Relaxed structures: amorphous Hf54Y36Sr10 oxynitride with 20% N

A learned potential made each cell by melting and quenching, and DFT then relaxed it at 0 K.

A cell of the glass, with its volume free (Hf21N12O49Sr4Y14), relaxed in r2SCAN+rVV10:
100
Lattice="11.2145 0 0 0 11.2145 0 0 0 11.2145" pbc="T T T"
O 0.174 0.475 0.136
Hf 7.681 2.722 0.074
O 4.691 10.38 0.137
N 4.614 5.84 0.549
Sr 6.964 9.54 0.843
Sr 1.536 5.513 0.935
O 7.735 6.616 0.943
O 2.799 1.274 0.98
O 10.596 6.692 0.993
Hf 2.891 10.441 0.954
O 9.258 4.146 1.199
O 0.576 3.227 1.308
Y 4.524 3.497 1.305
O 3.094 8.385 1.488
O 9.007 1.514 1.8
O 6.782 3.382 1.772
Hf 10.463 0.017 1.877
O 0.921 9.935 2.013
O 9.272 9.635 2.212
Y 4.263 6.7 2.562
Hf 10.279 3.024 2.745
Y 7.885 5.161 2.684
O 3.128 4.754 2.831
Y 10.341 7.782 2.775
O 3.344 10.509 2.993
O 4.788 2.398 3.135
O 1.447 7.007 3.176
O 6.467 10.879 3.2
Y 7.013 1.774 3.323
O 5.596 8.292 3.338
O 11.213 1.182 3.353
Hf 1.957 8.943 3.435
O 5.966 5.544 3.508
Sr 2.521 1.628 3.637
O 0.283 4.36 3.83
N 8.839 3.578 4.131
O 8.736 6.845 4.098
Hf 4.982 10.042 4.155
Hf 2.004 5.416 4.514
O 0.2 9.194 4.459
Sr 8.233 9.673 4.591
Y 4.884 4.036 4.68
O 8.87 0.651 4.864
N 3.759 6.316 5.135
Y 6.466 7.07 5.057
O 2.754 3.506 5.219
O 2.922 9.224 5.229
O 4.266 0.317 5.413
N 6.219 2.409 5.459
Y 10.157 4.934 5.522
Y 10.802 0.19 5.817
O 0.671 6.45 5.848
O 5.952 9.256 5.836
O 1.781 0.962 6.06
Y 8.269 2.325 6.126
O 5.976 5.358 6.369
Hf 0.218 8.43 6.494
N 9.679 9.364 6.559
Hf 2.919 10.539 6.7
Hf 5.363 1.281 6.829
Hf 2.192 2.851 7.017
N 0.42 3.778 7.054
Hf 4.195 6.1 7.136
N 8.956 4.09 7.306
O 7.345 7.558 7.266
N 1.12 10.018 7.513
O 9.82 1.207 7.581
N 2.957 4.703 7.829
O 7.011 1.237 7.989
O 4.01 7.9 8.011
Hf 5.888 8.916 7.979
O 4.619 10.609 7.956
N 4.02 2.131 8.091
Y 7.475 5.426 8.086
O 10.793 7.457 8.132
Hf 8.982 8.553 8.346
Y 0.963 5.751 8.405
Hf 10.301 3.119 8.457
O 5.416 5.401 8.948
N 7.396 9.865 8.888
Hf 8.511 0.395 9.118
O 1.041 1.628 9.115
Hf 4.214 3.77 9.356
Hf 0.647 10.808 9.371
O 8.567 6.86 9.535
O 9.981 10.13 9.453
O 10.804 4.644 9.829
Y 5.353 0.651 9.877
O 9.22 2.178 9.991
O 5.763 7.979 10.032
O 1.971 6.597 10.059
O 7.676 4.576 10.296
O 2.125 9.887 10.339
Y 3.501 7.926 10.364
N 5.587 2.758 10.591
O 2.776 3.63 10.764
Hf 6.271 6.197 10.78
O 7.358 0.634 10.858
Hf 9.413 5.677 10.99
Hf 1.389 2.193 11.135

A cell of the glass, with its volume free (Hf21N12O49Sr4Y14), relaxed in r2SCAN+rVV10:
100
Lattice="11.2358 0 0 0 11.2358 0 0 0 11.2358" pbc="T T T"
O 9.976 7.612 0.019
O 3.531 11.194 0.046
Hf 6.003 5.332 0.227
Sr 2.663 4.382 0.348
Hf 7.502 1.63 0.363
O 2.363 8.624 0.385
Y 10.664 2.413 0.502
Hf 4.493 1.597 0.589
O 5.789 7.393 0.562
Hf 9.172 5.988 0.78
Y 1.41 10.768 0.831
O 7.926 10.897 1.24
Y 9.672 9.491 1.265
O 4.652 5.021 1.654
O 10.723 0.345 1.841
O 6.04 1.407 1.881
O 7.373 5.327 1.885
O 3.396 2.497 1.976
O 8.675 2.493 1.97
O 5.204 9.773 1.992
O 1.604 5.574 2.14
Y 2.018 7.702 2.344
O 8.448 7.714 2.275
O 0.144 2.855 2.581
O 9.925 5.268 2.64
Y 6.161 7.371 2.722
N 11.155 8.492 2.778
Hf 6.637 10.902 2.81
O 2.07 10.238 2.909
Hf 9.792 1.319 3.443
Hf 8.099 4.034 3.406
O 4.005 7.653 3.401
Hf 0.526 4.625 3.46
Y 4.462 4.007 3.559
Sr 1.9 1.451 3.652
Hf 9.809 7.289 3.703
Y 4.023 9.836 4.033
O 8.254 0.111 4.077
O 6.424 3.309 4.14
O 6.695 9.137 4.081
O 5.405 0.373 4.537
Hf 0.605 9.681 4.463
O 11.102 0.353 4.645
O 2.697 5.13 4.746
O 5.458 5.948 4.659
O 1.91 8.064 4.741
N 9.06 2.743 4.764
O 10.996 5.96 4.833
O 8.271 5.521 4.942
O 3.528 2.618 5.065
O 0.645 3.31 5.118
N 9.833 8.658 5.204
Hf 3.627 6.866 5.288
Y 7.123 1.578 5.545
N 2.626 10.872 5.503
Hf 8.001 9.412 5.648
O 4.33 8.767 5.977
Y 10.009 4.26 6.105
Hf 3.919 1.054 6.283
Hf 6.757 5.925 6.304
Hf 2.215 3.665 6.386
Y 0.24 7.304 6.531
O 0.59 9.542 6.606
N 7.254 7.832 6.854
Sr 11.093 0.676 7.04
N 7.754 10.935 7.022
O 4.905 6.55 7.128
Hf 2.566 9.533 7.078
O 0.9 5.035 7.213
O 2.384 7.394 7.164
N 5.664 1.753 7.341
N 2.281 1.845 7.371
O 3.614 4.455 7.629
Hf 5.427 8.498 7.685
O 7.083 4.634 7.827
O 4.454 10.588 7.788
N 9.891 3.751 8.187
Hf 6.301 0.121 8.433
N 10.619 7.028 8.538
Hf 3.343 6.188 8.632
Y 5.272 3.477 8.762
O 1.843 10.117 8.882
Hf 11.2 5.197 9.037
O 4.032 8.05 9.132
Sr 8.434 7.949 9.228
O 6.337 9.377 9.296
Y 2.545 0.943 9.379
Hf 8.491 3.933 9.625
O 1.746 5.96 9.871
O 4.583 5.348 9.996
Y 0.768 8.293 9.999
O 3.82 2.571 10.225
O 9.002 1.977 10.331
O 6.106 0.707 10.39
O 7.833 5.858 10.44
N 6.637 3.38 10.788
O 1.175 1.535 10.908
N 10.167 4.553 10.881
O 11.041 9.958 10.879
Y 4.659 9.119 11.064

A cell of the glass, with its volume free (Hf21N12O49Sr4Y14), relaxed in r2SCAN+rVV10:
100
Lattice="11.2673 0 0 0 11.2673 0 0 0 11.2673" pbc="T T T"
Hf 7.289 4.124 0.177
Hf 9.757 1.814 0.439
O 7.922 8.632 0.402
Y 10.076 8.568 0.405
Sr 0.518 4.479 0.503
O 5.233 3.784 0.84
O 2.154 6.636 0.911
Y 7.486 10.708 1.134
O 7.777 2.259 1.193
O 0.546 0.699 1.342
O 10.612 6.486 1.397
O 5.061 7.098 1.41
Y 3.744 5.246 1.74
O 7.544 5.389 1.727
Hf 4.484 9.128 2.041
O 2.197 3.638 2.148
O 10.172 3.168 2.165
O 9.121 0.47 2.279
O 2.51 9.049 2.296
N 10.691 9.191 2.396
Y 0.911 7.495 2.597
O 4.823 11.033 2.583
Sr 2.828 1.227 2.722
O 6.61 9.342 2.69
Y 9.419 5.404 2.894
Hf 10.948 11.044 2.862
Y 6.673 7.082 3.007
Hf 8.664 2.196 3.231
O 5.258 5.38 3.748
Hf 1.341 4.082 3.883
O 8.618 7.107 3.896
N 2.379 5.852 4.066
N 4.663 8.393 4.1
O 1.233 11.247 4.087
O 7.038 1.215 4.258
Y 5.948 3.353 4.299
O 8.084 3.912 4.313
Hf 5.702 10.31 4.409
O 0.555 8.071 4.661
Y 2.409 9.437 4.7
N 9.855 1.743 4.801
N 10.911 4.998 4.819
O 4.028 0.095 5.04
N 2.182 2.678 4.951
Hf 4.11 6.662 5.033
Y 9.657 8.466 5.279
O 7.526 10.004 5.302
Hf 8.461 0.5 5.866
Hf 9.688 3.677 5.852
Hf 1.091 6.498 5.872
O 10.154 10.583 5.863
Y 0.612 0.945 6.069
O 5.01 3.499 6.099
N 2.746 7.726 6.284
O 5.145 9.618 6.493
Hf 3.111 3.299 6.649
O 1.877 10.398 6.579
O 5.149 6.541 6.782
O 8.296 7.805 6.894
O 7.772 2.142 6.971
Hf 3.714 11.238 7.036
O 11.009 2.741 7.051
O 2.037 4.988 7.06
O 11.151 7.49 7.123
Hf 7.03 9.216 7.323
O 2.596 1.572 7.473
O 8.991 4.569 7.517
Sr 6.434 4.718 7.834
Hf 4.223 8.037 7.836
N 8.077 10.89 7.873
O 5.251 0.647 8.226
Y 1.045 9.081 8.2
O 3.878 3.888 8.614
Sr 9.446 6.655 8.625
O 3.346 9.943 8.645
O 0.22 11.23 8.613
Hf 7.121 1.336 8.746
N 5.939 8.564 8.885
Y 10.284 3.355 8.964
Hf 2.337 5.258 9.101
Hf 9.655 10.778 9.189
N 2.899 7.204 9.256
O 0.381 5.111 9.41
O 10.138 8.856 9.372
O 8.989 1.551 9.635
O 6.327 2.987 9.759
Hf 4.736 10.823 10.027
O 7.07 5.659 10.087
Hf 4.321 2.99 10.44
O 6.609 0.111 10.49
Y 1.391 0.473 10.566
O 0.15 2.281 10.579
O 1.191 9.388 10.628
N 3.569 1.109 10.749
Y 6.279 7.566 10.801
O 9.241 3.817 10.939
O 2.901 4.4 10.877
Hf 2.672 8.178 11.04
O 9.571 10.931 11.204
N 4.414 9.234 11.263

A cell of the glass, with its volume free (Hf20N12O47Sr4Y14), relaxed in r2SCAN+rVV10:
97
Lattice="11.0104 0 0 0 11.0104 0 0 0 11.0104" pbc="T T T"
Sr 1.623 0.764 0.048
Hf 5.237 0.912 0.075
Sr 1.398 5.728 0.305
Hf 3.174 8.68 0.405
N 5.115 7.775 0.609
O 0.865 2.974 0.785
O 6.33 10.297 0.816
O 10.773 8.355 0.902
O 9.923 0.459 1.128
Hf 7.471 3.915 1.072
N 6.329 2.271 1.162
O 9.459 3.454 1.276
Sr 3.668 3.3 1.577
O 5.484 4.955 1.621
Hf 9.18 9.584 1.57
O 1.994 9.842 1.568
O 8.02 7.776 1.672
O 2.526 7.242 1.805
O 4.12 0.85 1.89
Hf 6.213 8.714 2.047
Hf 10.436 2.088 2.364
O 10.742 6.38 2.534
Hf 0.759 8.204 2.696
O 1.303 1.259 3.01
O 7.818 4.849 2.995
O 7.583 10.006 3.098
Y 6.505 1.147 3.153
Hf 2.894 10.993 3.237
O 4.679 9.516 3.281
O 8.757 1.602 3.488
N 10.108 9.086 3.494
Hf 5.926 5.081 3.628
O 6.051 7.208 3.619
Y 3.682 7.485 3.588
O 10.989 3.464 3.791
Y 8.534 7.255 3.918
O 3.86 5.285 4.092
O 2.068 9.28 4.1
Hf 0.183 5.416 4.185
O 5.794 3.039 4.267
N 1.604 6.889 4.474
Y 9.077 10.734 4.89
N 3.397 0.965 4.953
Y 1.429 2.341 5.184
O 6.822 0.327 5.345
Sr 8.723 3.499 5.27
O 9.698 5.943 5.274
Y 5.846 9.33 5.293
O 10.604 1.3 5.65
O 6.516 5.095 5.633
Hf 1.125 8.615 5.824
Hf 2.785 5.772 5.859
N 7.7 8.278 5.877
O 1.095 4.554 5.962
O 4.262 7.345 6.062
Hf 5.449 3.398 6.303
O 10.412 9.431 6.345
O 3.605 4.124 6.662
Hf 3.492 0.407 6.852
N 2.073 9.905 7.021
O 7.242 2.613 7.1
O 1.728 7.041 7.14
Y 6.196 6.653 7.188
Hf 6.652 0.587 7.43
O 2.018 1.736 7.409
N 5.199 10.024 7.372
O 4.836 1.849 7.529
Hf 8.776 8.807 7.529
Y 0.18 0.412 7.571
O 8.969 4.712 7.748
N 8.574 10.844 7.71
Y 10.958 5.59 7.843
O 5.702 4.565 8.12
Y 3.298 8.392 8.161
O 10.231 7.613 8.451
O 7.477 7.681 8.685
Y 3.118 3.363 8.78
Hf 7.536 3.928 8.754
O 4.941 7.178 8.992
O 1.089 4.206 9.123
O 10.619 1.817 9.273
O 6.567 0.561 9.523
O 0.365 10.473 9.533
Y 6.138 9.214 9.742
Y 8.884 0.512 9.963
N 1.988 7.892 10.019
Hf 0.067 8.664 9.952
O 8.392 2.826 10.156
O 10.197 5.506 10.247
O 4.038 10.085 10.211
O 3.672 1.982 10.378
Hf 10.496 3.449 10.377
O 3.559 4.791 10.546
N 7.111 5.216 10.453
N 8.828 9.292 10.451
Y 8.593 6.939 10.568
Hf 5.172 5.929 10.67

A cell of the glass, with its volume free (Hf21N12O48Sr3Y14), relaxed in r2SCAN+rVV10:
98
Lattice="11.1286 0 0 0 11.1286 0 0 0 11.1286" pbc="T T T"
N 9.906 1.527 0.084
Hf 0.963 1.7 0.34
Y 7.179 5.661 0.284
O 0.875 10.738 0.425
Hf 8.129 0.472 0.456
Hf 9.065 8.283 0.638
N 0.555 3.699 0.709
Sr 2.177 8.668 0.672
O 6.147 10.628 0.748
Y 3.382 3.868 0.975
O 6.988 7.893 0.988
Hf 4.5 0.687 1.113
O 4.895 5.587 1.079
O 10.966 8.274 1.134
O 5.315 2.513 1.346
Y 0.429 5.779 1.473
O 9.196 6.386 1.501
O 2.723 1.822 1.665
N 8.921 10.104 1.745
Hf 9.87 2.732 1.871
O 7.845 4.242 1.851
N 8.074 1.605 2.209
Hf 10.901 10.378 2.23
O 4.021 10.433 2.411
O 2.39 5.318 2.468
O 3.837 7.956 2.534
Y 5.886 9.021 2.536
N 0.015 1.342 2.647
Hf 6.63 2.982 2.828
Hf 4.097 6.056 2.883
O 1.263 9.25 3.082
O 10.191 4.257 3.303
Hf 8.746 5.735 3.355
O 5.149 4.303 3.541
Hf 8.384 0.166 3.707
Y 1.901 1.77 3.836
O 6.885 6.69 3.807
Hf 3.053 9.435 4.038
O 7.099 9.874 4.025
N 10.137 10.224 4.245
N 9.798 7.079 4.43
O 6.524 1.686 4.455
O 7.674 4.185 4.511
O 2.969 0.144 4.787
O 1.51 3.682 4.778
Hf 0.137 8.47 4.782
O 4.861 8.932 4.797
O 4.075 6.018 5.035
O 9.117 1.6 5.118
Hf 6.023 5.335 5.117
Y 10.594 3.279 5.389
N 2.153 7.992 5.404
Y 8.031 8.244 5.552
Sr 5.274 0.033 5.87
Hf 7.541 2.669 6.04
O 0.534 1.385 6.115
Y 2.085 5.429 6.131
Hf 10.094 10.991 6.234
Hf 4.265 7.68 6.355
O 6.206 6.941 6.458
N 8.159 10.264 6.538
N 11.058 9.274 6.658
O 6.229 4.173 6.773
O 9.074 3.502 7.065
O 3.626 9.366 7.24
O 0.561 6.504 7.298
O 8.768 6.996 7.304
O 6.728 1.481 7.356
O 1.871 3.655 7.474
Hf 1.616 8.462 7.547
O 3.786 1.136 7.744
Hf 1.836 1.669 7.663
N 3.172 6.715 7.794
Y 7.274 5.695 8.146
O 9.68 0.715 8.206
Hf 7.715 11.089 8.326
O 1.765 10.513 8.521
Hf 10.216 6.864 8.637
O 5.855 10.257 8.63
Hf 3.803 10.516 8.91
Sr 5.399 2.635 9.112
Y 9.276 2.845 9.32
O 10.311 4.97 9.287
O 0.303 8.383 9.288
N 0.943 1.979 9.445
Y 1.278 4.344 9.525
O 5.988 6.673 9.621
Y 10.935 10.589 9.575
O 7.467 4.221 9.747
O 7.465 1.41 9.882
Y 3.826 6.403 9.86
O 3.562 4.14 10.01
O 8.655 7.157 10.069
O 8.478 9.926 10.096
O 4.021 8.812 10.17
Y 6.297 8.776 10.205
O 3.817 0.734 10.441
O 1.84 6.206 10.948

A cell of the glass, with its volume free (Hf21N12O49Sr4Y14), relaxed in r2SCAN+rVV10:
100
Lattice="11.1507 0 0 0 11.1507 0 0 0 11.1507" pbc="T T T"
O 10.395 4.837 0.165
N 8.693 7.576 0.169
O 6.273 8.954 0.235
Y 1.044 3.63 0.302
N 4.804 2.876 0.374
O 2.232 5.495 0.368
Hf 6.751 6.878 0.525
Sr 1.055 10.22 0.481
N 6.814 0.744 0.67
O 8.597 2.958 0.708
Y 9.146 0.798 0.766
O 1.87 1.528 0.921
Hf 3.886 1.405 1.395
O 7.312 5.151 1.536
N 4.768 6.438 1.497
O 0.006 8.348 1.609
O 4.234 10.419 1.619
Hf 2.854 6.911 1.685
Y 6.634 2.974 1.822
Hf 6.42 10.207 1.821
Hf 9.506 4.383 2.001
Hf 9.15 8.093 2.121
O 8.413 10.182 2.151
O 10.619 0.402 2.387
O 7.124 7.689 2.535
N 0.296 3.602 2.562
Hf 0.955 1.614 2.829
O 9.783 6.211 2.787
O 5.232 1.263 2.974
O 2.986 2.578 3.064
O 2.842 8.519 3.126
O 8.467 3.171 3.292
Hf 5.949 5.931 3.35
O 2.03 11.069 3.407
N 2.416 5.916 3.5
Y 0.686 9.217 3.565
N 5.806 3.945 3.748
O 5.875 9.883 3.736
Hf 3.926 10.218 3.79
Hf 1.943 4.084 4.057
O 9.646 8.823 4.066
Y 9.158 11.079 4.195
Hf 4.751 2.432 4.614
O 7.618 5.82 4.552
O 0.811 2.106 4.824
Y 10.504 6.16 4.867
O 5.001 6.775 4.934
Hf 7.639 3.793 5.031
Hf 3.015 7.29 5.032
Sr 7.266 8.303 5.093
O 0.011 10.711 5.139
O 0.944 7.792 5.213
O 3.677 0.639 5.319
O 9.147 1.806 5.464
O 3.76 9.126 5.465
O 3.385 3.644 5.6
O 7.645 10.638 5.738
O 0.83 4.58 5.757
Hf 1.69 0.514 5.907
N 6.336 2.333 6.022
N 9.349 4.513 6.133
Hf 10.585 2.898 6.305
O 9.494 7.342 6.331
Y 10.718 9.089 6.707
O 6.665 4.995 7.031
Sr 5.122 10.624 6.984
O 2.873 6.678 7.069
O 1.663 10.037 7.063
Hf 8.153 0.778 7.172
Hf 8.415 6.021 7.32
Y 2.396 4.386 7.388
N 1.24 1.838 7.522
O 7.147 7.664 7.554
Hf 5.728 3.353 7.702
Y 5.209 6.758 7.833
N 9.646 10.702 7.772
O 9.582 2.268 8.04
O 4.365 1.842 8.227
O 4.336 4.708 8.353
Y 2.185 8.464 8.432
O 4.367 8.785 8.574
N 6.824 0.211 8.658
O 0.106 8.026 8.748
Hf 10.841 0.68 8.954
O 9.316 5.649 9.015
Hf 2.65 1.572 9.189
O 6.884 3.057 9.298
Sr 8.146 9.316 9.412
O 1.545 11.046 9.505
O 2.304 3.495 9.594
Y 9.076 3.613 9.822
O 5.784 6.339 9.978
Hf 5.946 1.341 10.083
O 10.718 2.162 10.422
O 4.045 0.475 10.455
Y 10.588 6.903 10.526
O 10.062 10.683 10.499
Y 4.215 4.847 10.686
Y 4.324 9.394 10.666
O 2.524 8.28 11
